Relaxed structures from a DFT study of these cases:
- Sn in place of one Al atom in the top plane of the Al/Ni-terminated NiAl(110) surface
- Sn in place of one Al atom 2.1 Å below the Al/Ni-terminated NiAl(110) surface
- Sn in place of one Al atom 4.2 Å below the Al/Ni-terminated NiAl(110) surface

They can include metastable forms, forms that only their symmetry keeps from distorting, and reference structures, such as a clean host or a free molecule. Many lattices were held, and may come from another functional. Learned potentials proposed many of the starting structures, and made any amorphous part.

A slab (35 Al, 36 Ni and 1 Sn atoms), relaxed in rev-vdW-DF2 with the first 24 atoms held:
72
Lattice="8.6358 0 0 -2.8786 8.1419 0 0 0 23.7" pbc="T T F"
Ni 0 0 5.5
Al 6.237 0.678 5.5
Ni 3.838 1.357 5.5
Al 1.439 2.035 5.5
Ni -0.96 2.714 5.5
Al 5.277 3.392 5.5
Ni 2.879 4.071 5.5
Al 0.48 4.75 5.5
Ni -1.919 5.428 5.5
Al 4.318 6.106 5.5
Ni 1.919 6.785 5.5
Al -0.48 7.463 5.5
Al 4.318 0 7.535
Ni 1.919 0.678 7.535
Al -0.48 1.357 7.535
Ni 5.757 2.035 7.535
Al 3.358 2.714 7.535
Ni 0.959 3.392 7.535
Al -1.439 4.071 7.535
Ni 4.798 4.75 7.535
Al 2.399 5.428 7.535
Ni 0 6.106 7.535
Al -2.399 6.785 7.535
Ni 3.838 7.463 7.535
Ni 0.003 -0.001 9.565
Al 6.239 0.677 9.568
Ni 3.838 1.357 9.563
Al 1.438 2.036 9.568
Ni 7.674 2.715 9.565
Al 5.277 3.394 9.568
Ni 2.877 4.071 9.561
Al 0.479 4.749 9.567
Ni -1.919 5.428 9.566
Al 4.318 6.106 9.567
Ni 1.921 6.785 9.561
Al -0.479 7.462 9.568
Ni 1.925 0.68 11.597
Al -0.479 1.357 11.598
Ni 5.753 2.034 11.597
Al 3.355 2.725 11.6
Ni 0.956 3.396 11.607
Al 7.195 4.069 11.602
Ni 4.798 4.755 11.606
Al 2.399 5.428 11.602
Ni 0.001 6.101 11.606
Al -2.396 6.787 11.602
Ni 3.842 7.46 11.607
Al 1.443 8.131 11.599
Ni 8.632 0 13.62
Al 6.236 0.68 13.631
Ni 3.839 1.357 13.589
Al 1.442 2.034 13.632
Ni -0.955 2.715 13.62
Al 5.276 3.39 13.632
Ni 2.874 4.085 13.633
Al 0.483 4.751 13.648
Ni -1.919 5.428 13.627
Al 4.316 6.105 13.648
Ni 1.925 6.772 13.633
Al -0.477 7.466 13.632
Ni 1.915 0.68 15.56
Ni 5.762 2.034 15.56
Ni 0.942 3.357 15.574
Ni 4.832 4.736 15.574
Ni -0.033 6.12 15.574
Ni 3.856 7.499 15.573
Al 4.302 0.04 15.73
Al 3.375 2.674 15.73
Al 7.19 4.06 15.746
Al -2.391 6.796 15.746
Al -0.479 1.357 15.764
Sn 2.399 5.428 16.22

A slab (35 Al, 36 Ni and 1 Sn atoms), relaxed in rev-vdW-DF2 with the first 24 atoms held:
72
Lattice="8.6358 0 0 -2.8786 8.1419 0 0 0 23.7" pbc="T T F"
Ni 0 0 5.5
Al 6.237 0.678 5.5
Ni 3.838 1.357 5.5
Al 1.439 2.035 5.5
Ni -0.96 2.714 5.5
Al 5.277 3.392 5.5
Ni 2.879 4.071 5.5
Al 0.48 4.75 5.5
Ni -1.919 5.428 5.5
Al 4.318 6.106 5.5
Ni 1.919 6.785 5.5
Al -0.48 7.463 5.5
Al 4.318 0 7.535
Ni 1.919 0.678 7.535
Al -0.48 1.357 7.535
Ni 5.757 2.035 7.535
Al 3.358 2.714 7.535
Ni 0.959 3.392 7.535
Al -1.439 4.071 7.535
Ni 4.798 4.75 7.535
Al 2.399 5.428 7.535
Ni 0 6.106 7.535
Al -2.399 6.785 7.535
Ni 3.838 7.463 7.535
Ni 0.008 0.004 9.561
Al 6.24 0.669 9.558
Ni 3.84 1.354 9.565
Al 1.44 2.037 9.572
Ni -0.958 2.71 9.566
Al 5.277 3.392 9.573
Ni 2.877 4.075 9.566
Al 0.479 4.748 9.572
Ni -1.921 5.431 9.565
Al 4.315 6.115 9.558
Ni 1.911 6.781 9.561
Al -0.48 7.463 9.571
Ni 1.927 0.678 11.612
Al -0.468 1.351 11.605
Ni 5.776 1.98 11.565
Al 3.342 2.71 11.589
Ni 0.96 3.392 11.623
Al -1.422 4.075 11.589
Ni 4.779 4.805 11.565
Al 2.387 5.434 11.605
Ni -0.008 6.107 11.612
Al -2.398 6.798 11.603
Ni 3.838 7.463 11.609
Al 1.439 8.129 11.603
Ni 0.012 0.009 13.644
Ni 3.822 1.28 13.641
Ni -0.89 2.663 13.643
Ni 2.809 4.122 13.643
Ni -1.903 5.505 13.641
Ni 1.907 6.776 13.644
Al 6.253 0.634 13.672
Al 1.469 2.036 13.664
Sn 5.278 3.393 13.695
Al 0.451 4.75 13.664
Al 4.302 6.151 13.672
Al -0.48 7.464 13.663
Ni 1.929 0.681 15.604
Ni 0.96 3.393 15.599
Ni -0.01 6.104 15.604
Ni 3.838 7.464 15.632
Ni 5.792 1.936 15.684
Ni 4.763 4.849 15.684
Al -0.453 1.35 15.818
Al 2.372 5.435 15.818
Al -2.386 6.808 15.823
Al 1.426 8.119 15.822
Al 3.337 2.71 15.869
Al -1.418 4.075 15.869

A slab (35 Al, 36 Ni and 1 Sn atoms), relaxed in rev-vdW-DF2 with the first 24 atoms held:
72
Lattice="8.6358 0 0 -2.8786 8.1419 0 0 0 23.7" pbc="T T F"
Ni 0 0 5.5
Al 6.237 0.678 5.5
Ni 3.838 1.357 5.5
Al 1.439 2.035 5.5
Ni -0.96 2.714 5.5
Al 5.277 3.392 5.5
Ni 2.879 4.071 5.5
Al 0.48 4.75 5.5
Ni -1.919 5.428 5.5
Al 4.318 6.106 5.5
Ni 1.919 6.785 5.5
Al -0.48 7.463 5.5
Al 4.318 0 7.535
Ni 1.919 0.678 7.535
Al -0.48 1.357 7.535
Ni 5.757 2.035 7.535
Al 3.358 2.714 7.535
Ni 0.959 3.392 7.535
Al -1.439 4.071 7.535
Ni 4.798 4.75 7.535
Al 2.399 5.428 7.535
Ni 0 6.106 7.535
Al -2.399 6.785 7.535
Ni 3.838 7.463 7.535
Ni 3.861 1.307 9.518
Ni 2.856 4.121 9.518
Al 6.25 0.672 9.578
Al 1.417 2.027 9.559
Ni -0.96 2.714 9.579
Al 5.299 3.401 9.559
Al 0.466 4.756 9.578
Ni 6.711 5.433 9.568
Al 4.319 6.115 9.578
Ni 1.919 6.785 9.567
Al -0.481 7.454 9.578
Ni -2.873 8.137 9.568
Ni 1.895 0.599 11.642
Al -0.456 1.35 11.624
Ni 5.836 1.991 11.636
Sn 3.358 2.714 11.631
Ni 0.88 3.437 11.636
Al 7.173 4.078 11.624
Ni 4.821 4.829 11.642
Al 2.382 5.469 11.628
Ni -0.009 6.103 11.636
Al -2.399 6.785 11.624
Ni 3.847 7.467 11.637
Al 1.455 8.101 11.628
Al 6.251 0.672 13.688
Ni 3.859 1.295 13.728
Al 1.416 2.028 13.711
Ni -0.96 2.714 13.654
Al 5.3 3.399 13.712
Ni 2.857 4.133 13.728
Al 0.465 4.757 13.688
Ni 6.709 5.43 13.666
Al 4.32 6.12 13.692
Ni 1.919 6.785 13.672
Al -0.482 7.449 13.692
Ni -2.872 8.139 13.666
Ni 1.923 0.67 15.624
Ni 5.761 2.025 15.62
Ni 0.954 3.403 15.62
Ni 4.793 4.758 15.624
Ni -0.007 6.101 15.625
Ni 3.845 7.469 15.625
Al -0.477 1.36 15.824
Al 3.358 2.714 15.816
Al 7.193 4.068 15.824
Al 2.394 5.44 15.843
Al -2.399 6.785 15.824
Al 1.443 8.13 15.843
